Relaxed crystal structures

Li5MnF8 (Cmmm), relaxed in r2SCAN+U:
{"group": "Cmmm", "cell": {"a": 5.579, "b": 8.692, "c": 5.713}, "sites": [["Li", "2a", 0, 0, 0], ["Li", "8m", 0.25, 0.25, 0.2356], ["Mn", "2d", 0, 0, 0.5], ["F", "4i", 0, 0.2264, 0], ["F", "4j", 0, 0.2392, 0.5], ["F", "8o", 0.2284, 0, 0.2634]]}

Rb2NaMnF6 (I4/mmm), relaxed in r2SCAN+U:
{"group": "I4/mmm", "cell": {"a": 5.879, "c": 8.704}, "sites": [["Rb", "4d", 0, 0.5, 0.25], ["Na", "2a", 0, 0, 0], ["Mn", "2b", 0, 0, 0.5], ["F", "4e", 0, 0, 0.2587], ["F", "8h", 0.2747, 0.2747, 0]]}

TlMnF4 (C2/c), relaxed in r2SCAN+U:
{"group": "C2/c", "cell": {"a": 13.368, "b": 5.402, "c": 5.414, "beta": 111.93}, "sites": [["Tl", "4e", 0, 0.229, 0.25], ["Mn", "4c", 0.25, 0.25, 0], ["F", "8f", 0.1098, 0.3537, 0.9089], ["F", "8f", 0.2082, 0.0686, 0.6826]]}

MgMnF5 (P-1), relaxed in r2SCAN+U:
{"group": "P-1", "cell": {"a": 5.082, "b": 5.361, "c": 7.261, "alpha": 106.23, "beta": 97.05, "gamma": 109.43}, "sites": [["Mg", "2i", 0.4671, 0.2563, 0.7787], ["Mn", "1a", 0, 0, 0], ["Mn", "1g", 0, 0.5, 0.5], ["F", "2i", 0.1342, 0.8994, 0.7337], ["F", "2i", 0.1958, 0.3894, 0.6682], ["F", "2i", 0.2588, 0.8797, 0.11], ["F", "2i", 0.3012, 0.3429, 0.0405], ["F", "2i", 0.3343, 0.6798, 0.4276]]}

MgMnF5 (C2/c), relaxed in r2SCAN+U:
{"group": "C2/c", "cell": {"a": 7.479, "b": 7.323, "c": 7.027, "beta": 118.01}, "sites": [["Mn", "4a", 0, 0, 0], ["Mg", "4b", 0, 0.5, 0], ["F", "4e", 0, 0.0832, 0.25], ["F", "8f", 0.314, 0.9743, 0.1624], ["F", "8f", 0.0215, 0.2413, 0.9494]]}
